Relaxed structures: Fm-3m ScSb(100) on C2/c Bi2Se3O10(110)

11 cells of ScSb(100) on 3 of Bi2Se3O10(110), with [01-3] along [1-12]; the film is strained by +4.2% and −0.5% in the plane and −0.4% along its normal. The learned potential PET-MAD placed the film on the substrate, for up to three pairs of terminations. DFT then relaxed up to 6 Å on each side of the interface, with the rest of the substrate held and the rest of the film rigid, and the same atoms of each slab alone.

The interface (36 Bi, 180 O, 44 Sb, 44 Sc and 54 Se atoms), relaxed in r2SCAN+rVV10:
358
Lattice="4.9895 8.1587 0 -19.0963 8.1587 0 0 0 44.8" pbc="T T F"
O -1.883 3.969 6.993
O -12.95 12.128 6.993
O -4.922 12.128 6.993
Se -8.974 5.338 7.416
Se -0.945 5.338 7.416
Se -12.013 13.496 7.416
O -7.41 4.829 7.612
O 0.618 4.829 7.612
O -10.45 12.988 7.612
O -4.752 4.721 8.271
O -15.82 12.88 8.271
O -7.791 12.88 8.271
Se -13.103 6.401 8.425
Se -5.075 6.401 8.425
Se 2.954 6.401 8.425
O -17.182 8.04 8.766
O -9.153 8.04 8.766
O -1.125 8.04 8.766
O -14.556 8.93 8.765
O -6.527 8.93 8.765
O 1.502 8.93 8.765
Bi -3.015 3.434 8.869
O -11.592 6.995 8.858
O -3.563 6.995 8.858
Bi -14.082 11.593 8.869
Bi -6.054 11.593 8.869
O -14.631 15.153 8.858
O -9.434 5.194 9.153
O -1.406 5.194 9.153
O -12.473 13.353 9.153
O -5.36 2.402 9.498
Se -16.021 8.956 9.491
Se -7.992 8.956 9.491
Se 0.036 8.956 9.491
O -16.428 10.56 9.498
O -8.399 10.561 9.498
O -0.912 2.332 9.55
O -11.979 10.491 9.55
O -3.951 10.491 9.55
O -13.996 6.279 9.912
O -5.968 6.279 9.912
O 2.061 6.279 9.912
Bi -6.909 4.25 10.067
Bi 1.12 4.25 10.067
Bi -9.948 12.408 10.067
Bi -10.197 6.79 10.582
Bi -2.169 6.79 10.582
Bi -13.237 14.948 10.582
O -3.29 4.762 10.871
O -14.357 12.921 10.871
O -6.329 12.921 10.871
Se -1.027 1.764 11.105
O -16.071 8.4 11.052
O -8.043 8.4 11.052
O -0.014 8.4 11.052
Se -12.095 9.923 11.105
Se -4.066 9.923 11.105
O -11.938 8.288 11.231
O -3.909 8.288 11.231
O 4.119 8.288 11.231
O -2.549 2.006 11.688
O -8.085 5.457 11.654
O -0.056 5.457 11.654
O -13.617 10.165 11.688
O -5.588 10.165 11.688
O -11.124 13.616 11.654
O 0.163 2.527 11.928
O -10.905 10.686 11.928
O -2.877 10.686 11.928
O -5.617 4.169 11.975
O 2.411 4.169 11.975
O -8.657 12.328 11.975
Se -4.022 4.433 12.413
Se -15.09 12.592 12.413
Se -7.061 12.592 12.413
Bi -14.258 7.69 12.493
Bi -6.229 7.69 12.493
Bi 1.799 7.69 12.493
O -12.15 6.107 12.932
O -4.122 6.107 12.932
O -15.19 14.266 12.932
Se -8.062 4.947 13.33
Se -0.033 4.947 13.33
O -17.873 8.015 13.339
O -9.845 8.015 13.339
O -1.816 8.015 13.339
Se -11.101 13.106 13.33
O -9.72 5.171 13.646
O -1.692 5.171 13.646
O -12.759 13.33 13.646
O -15.454 9.191 13.654
O -7.426 9.191 13.654
O 0.603 9.191 13.654
O -7.301 6.347 13.961
O 0.728 6.347 13.961
Se -17.113 9.415 13.97
Se -9.084 9.415 13.97
Se -1.056 9.415 13.97
O -10.34 14.506 13.961
O -13.024 8.256 14.368
O -4.996 8.256 14.368
O 3.033 8.256 14.368
Bi -10.96 6.66 14.785
Bi -2.931 6.66 14.785
Bi -13.999 14.819 14.785
Se -2.031 1.76 14.956
Se -13.099 9.919 14.956
Se -5.07 9.919 14.956
O -0.372 1.884 15.323
O -3.677 4.234 15.298
O -11.44 10.043 15.323
O -3.411 10.043 15.323
O -14.745 12.392 15.298
O -6.716 12.392 15.298
O -6.415 3.772 15.534
O 1.613 3.772 15.534
O -9.455 11.931 15.534
O -17.038 8.916 15.662
O -9.01 8.916 15.662
O -0.981 8.916 15.662
Se -5.046 4.407 16.209
Se -16.114 12.566 16.209
Se -8.085 12.566 16.209
O -9.146 5.97 16.251
O -1.118 5.97 16.251
O -12.185 14.129 16.251
O -13.16 6.05 16.407
O -5.132 6.05 16.407
O 2.897 6.05 16.407
O -2.792 1.45 16.46
O -13.859 9.608 16.46
O -5.831 9.608 16.46
Bi -14.974 7.642 16.709
Bi -6.946 7.642 16.709
Bi 1.083 7.642 16.709
Bi 0.867 1.933 17.198
Bi -10.2 10.092 17.198
Bi -2.172 10.092 17.198
O -11.315 8.125 17.446
O -3.287 8.125 17.446
O 4.742 8.125 17.446
O -0.946 3.525 17.499
O -12.014 11.684 17.499
O -3.985 11.684 17.499
O -4.961 3.605 17.655
Se -9.06 5.168 17.698
Se -1.032 5.168 17.698
O -16.028 11.764 17.655
O -8 11.764 17.655
Se -12.1 13.326 17.698
O -16.165 8.818 18.245
O -8.136 8.818 18.245
O -0.107 8.818 18.245
O -7.691 5.803 18.373
O 0.337 5.803 18.373
O -10.73 13.961 18.373
O -10.43 5.341 18.608
O -2.401 5.341 18.608
O -13.735 7.691 18.583
O -5.706 7.691 18.583
O 2.323 7.691 18.583
O -13.469 13.5 18.608
Se -12.076 7.815 18.95
Se -4.047 7.815 18.95
Se 3.981 7.815 18.95
Bi -3.147 2.915 19.121
Bi -14.215 11.073 19.121
Bi -6.186 11.073 19.121
O -1.083 1.319 19.538
O -12.15 9.478 19.538
O -4.122 9.478 19.538
O -6.806 3.228 19.945
O 1.223 3.228 19.945
Se -16.09 8.318 19.937
Se -8.062 8.318 19.937
Se -0.033 8.318 19.937
O -9.845 11.387 19.945
O -4.387 4.404 20.261
O -17.749 8.542 20.252
O -9.72 8.542 20.252
O -1.692 8.542 20.252
O -15.454 12.563 20.261
O -7.426 12.563 20.261
Se -6.045 4.628 20.576
Se 1.983 4.628 20.576
O -15.329 9.718 20.568
O -7.301 9.718 20.568
O 0.728 9.718 20.568
Se -9.084 12.787 20.576
O -1.956 3.468 20.974
O -13.024 11.627 20.974
O -4.995 11.627 20.974
Bi 0.026 1.804 21.423
Se -1.907 5.219 21.354
Bi -11.017 10.075 21.396
Bi -2.969 10.107 21.391
Se -9.986 5.186 21.472
Se -13.076 13.331 21.51
O -8.383 5.374 21.898
O 4.411 7.582 21.866
O -11.67 7.687 21.941
O -0.383 5.378 22.006
O -3.583 7.764 22.043
O -11.485 13.587 21.977
O -6.08 4.026 22.211
O 1.935 3.985 22.244
O -6.246 7.144 22.235
O -9.149 12.22 22.227
O 1.879 6.897 22.548
O -14.254 7.088 22.559
O -2.967 5.133 22.687
O -2.061 1.238 22.861
Se -4.99 7.97 22.883
O -5.161 9.601 22.875
O -13.959 12.99 22.943
O -10.783 4.903 22.962
Se 3.2 7.762 22.989
Se -12.901 7.912 23.015
O -13.145 9.54 22.968
Bi -3.965 3.029 23.2
Bi -15.183 11.123 23.264
Bi -7.109 11.14 23.305
O -18.113 9.143 23.745
O -3.094 11.359 23.84
Bi -7.031 5.265 23.879
O -9.65 9.735 23.875
O -0.605 9.657 23.911
O -11.564 11.689 23.931
Bi -10.131 13.422 23.942
Bi 0.916 5.061 24.041
O -1.106 3.786 24.215
O -9.056 7.104 24.193
O -4.813 4.683 24.408
O -4.811 7.406 24.442
O 3.628 7.386 24.532
O -15.963 12.658 24.528
O -7.905 12.766 24.458
O -12.092 14.94 24.545
O -12.466 7.509 24.557
Se -8.856 8.621 24.791
O -7.285 9.112 24.792
Bi -3.085 6.047 24.863
O -0.206 7.152 24.908
Se -17.309 8.379 24.946
O -3.118 2.51 25.149
O -13.909 11.236 25.097
O -5.687 11.432 25.068
Se -0.857 8.629 25.185
O -15.896 9.168 25.199
Bi -11.135 5.686 25.256
O -2.487 8.419 25.317
Se -12.208 11.004 25.346
Se -3.955 11.269 25.336
Se -1.425 2.594 25.413
O 1.032 3.185 25.527
Bi -14.29 13.643 25.524
O -8.75 4.751 25.674
O -9.461 8.586 26.347
O -18.233 8.22 26.358
O -12.236 12.385 26.377
O -9.905 12.199 26.534
O -0.257 9.31 26.566
Se -16.852 11.644 26.684
O -1.544 3.6 26.81
O -6.436 4.748 26.889
O 1.963 5.201 26.91
O -4.012 6.019 26.922
Se -8.243 12.01 26.942
Se -4.758 4.361 26.952
O -12.791 5.589 26.992
Sc -11.263 12.317 28.231
Sc -9.326 8.203 28.385
Sc -13.437 15.972 28.419
Sc -0.153 8.94 28.613
Sb -12.094 9.341 28.64
Sb -15.611 7.069 28.716
Sb 2.809 8.534 28.672
Sb -14.239 12.982 28.692
Sc -1.494 3.29 28.762
Sc -7.196 4.734 28.803
Sb -10.054 5.349 28.761
Sc 2.024 5.798 28.842
Sb -0.886 6.203 28.816
Sc -12.782 6.557 28.833
Sc -3.67 7.094 28.772
Sb -6.48 7.713 28.782
Sb -2.945 9.938 28.789
Sb 1.319 2.455 28.936
Sc -14.853 9.925 29.032
Sc -5.68 10.55 29.146
Sb -4.378 3.481 29.306
Sb -8.664 10.904 29.254
Sc -9.997 5.667 31.72
Sc -0.775 6.39 31.732
Sc -15.681 7.093 31.697
Sc -6.475 7.801 31.732
Sb -18.458 7.943 31.654
Sc 2.795 8.631 31.688
Sb -9.269 8.668 31.657
Sc -12.058 9.427 31.702
Sb -11.396 12.356 31.707
Sc -14.193 13.149 31.717
Sb -1.495 3.427 31.814
Sb -7.19 4.889 31.81
Sb 2.065 5.67 31.811
Sb -12.811 6.447 31.78
Sb -3.615 7.141 31.77
Sb -0.041 9.377 31.75
Sb -14.911 10.142 31.83
Sc -2.867 10.073 31.76
Sc 1.344 2.762 31.856
Sb -5.72 10.836 31.906
Sc -8.554 11.754 31.922
Sc -4.334 4.313 31.954
Sb 1.341 2.695 34.669
Sb -4.321 4.179 34.669
Sb -9.982 5.662 34.669
Sb -0.77 6.404 34.669
Sb -15.644 7.146 34.669
Sb -6.432 7.887 34.669
Sb 2.78 8.629 34.669
Sb -12.094 9.371 34.669
Sb -2.882 10.112 34.669
Sb -8.543 11.596 34.669
Sb -14.205 13.079 34.669
Sc -1.488 3.439 34.755
Sc -7.15 4.922 34.755
Sc 2.062 5.664 34.755
Sc -12.811 6.405 34.755
Sc -3.599 7.147 34.755
Sc -9.261 8.63 34.755
Sc -0.049 9.372 34.755
Sc -14.923 10.114 34.755
Sc -5.711 10.855 34.755
Sc -11.372 12.339 34.755
Sc -13.484 16.047 34.755
Sc 1.342 2.7 37.482
Sc -4.319 4.184 37.482
Sc -9.981 5.667 37.482
Sc -0.769 6.409 37.482
Sc -15.643 7.151 37.482
Sc -6.431 7.892 37.482
Sc 2.782 8.634 37.482
Sc -12.092 9.376 37.482
Sc -2.88 10.117 37.482
Sc -8.542 11.601 37.482
Sc -14.203 13.084 37.482
Sb -1.486 3.44 37.76
Sb -7.148 4.923 37.76
Sb 2.064 5.665 37.76
Sb -12.81 6.407 37.76
Sb -3.598 7.148 37.76
Sb -9.259 8.632 37.76
Sb -0.047 9.373 37.76
Sb -14.921 10.115 37.76
Sb -5.709 10.857 37.76
Sb -11.371 12.34 37.76
Sb -13.482 16.049 37.76

The strained slab of Fm-3m ScSb(100) alone (44 Sb and 44 Sc atoms), relaxed in r2SCAN+rVV10:
88
Lattice="4.9895 8.1587 0 -19.0963 8.1587 0 0 0 22.4" pbc="T T F"
Sb 1.442 2.584 6.709
Sb -4.22 4.067 6.709
Sb -9.881 5.551 6.709
Sb -0.669 6.292 6.709
Sb -15.543 7.034 6.709
Sb -6.331 7.776 6.709
Sb 2.881 8.517 6.709
Sb -11.992 9.259 6.709
Sb -2.78 10.001 6.709
Sb -8.442 11.484 6.709
Sb -14.104 12.968 6.709
Sc -1.389 3.326 6.968
Sc -7.05 4.81 6.968
Sc 2.162 5.551 6.968
Sc -12.712 6.293 6.968
Sc -3.5 7.035 6.968
Sc -9.162 8.518 6.968
Sc 0.05 9.26 6.968
Sc -14.823 10.002 6.968
Sc -5.611 10.743 6.968
Sc -11.273 12.227 6.968
Sc -13.384 15.935 6.968
Sc 1.44 2.582 9.685
Sc -4.221 4.065 9.685
Sc -9.883 5.548 9.685
Sc -0.671 6.29 9.685
Sc -15.545 7.032 9.685
Sc -6.333 7.774 9.685
Sc 2.879 8.515 9.685
Sc -11.994 9.257 9.685
Sc -2.782 9.999 9.685
Sc -8.444 11.482 9.685
Sc -14.106 12.965 9.685
Sb -1.391 3.323 9.797
Sb -7.052 4.807 9.797
Sb 2.16 5.549 9.797
Sb -12.714 6.29 9.797
Sb -3.502 7.032 9.797
Sb -9.163 8.515 9.797
Sb 0.049 9.257 9.797
Sb -14.825 9.999 9.797
Sb -5.613 10.74 9.797
Sb -11.275 12.224 9.797
Sb -13.386 15.932 9.797
Sb 1.437 2.578 12.623
Sb -4.224 4.061 12.623
Sb -9.886 5.545 12.623
Sb -0.674 6.287 12.623
Sb -15.548 7.028 12.623
Sb -6.336 7.77 12.623
Sb 2.876 8.512 12.623
Sb -11.998 9.253 12.623
Sb -2.785 9.995 12.623
Sb -8.447 11.479 12.623
Sb -14.109 12.962 12.623
Sc -1.392 3.321 12.709
Sc -7.054 4.805 12.709
Sc 2.158 5.546 12.709
Sc -12.715 6.288 12.709
Sc -3.503 7.03 12.709
Sc -9.165 8.513 12.709
Sc 0.047 9.255 12.709
Sc -14.827 9.997 12.709
Sc -5.614 10.738 12.709
Sc -11.276 12.222 12.709
Sc -13.388 15.93 12.709
Sc 1.438 2.583 15.436
Sc -4.223 4.067 15.436
Sc -9.885 5.55 15.436
Sc -0.673 6.292 15.436
Sc -15.547 7.034 15.436
Sc -6.334 7.775 15.436
Sc 2.878 8.517 15.436
Sc -11.996 9.259 15.436
Sc -2.784 10 15.436
Sc -8.446 11.484 15.436
Sc -14.107 12.967 15.436
Sb -1.39 3.323 15.713
Sb -7.052 4.806 15.713
Sb 2.16 5.548 15.713
Sb -12.714 6.289 15.713
Sb -3.502 7.031 15.713
Sb -9.163 8.514 15.713
Sb 0.049 9.256 15.713
Sb -14.825 9.998 15.713
Sb -5.613 10.74 15.713
Sb -11.274 12.223 15.713
Sb -13.386 15.932 15.713
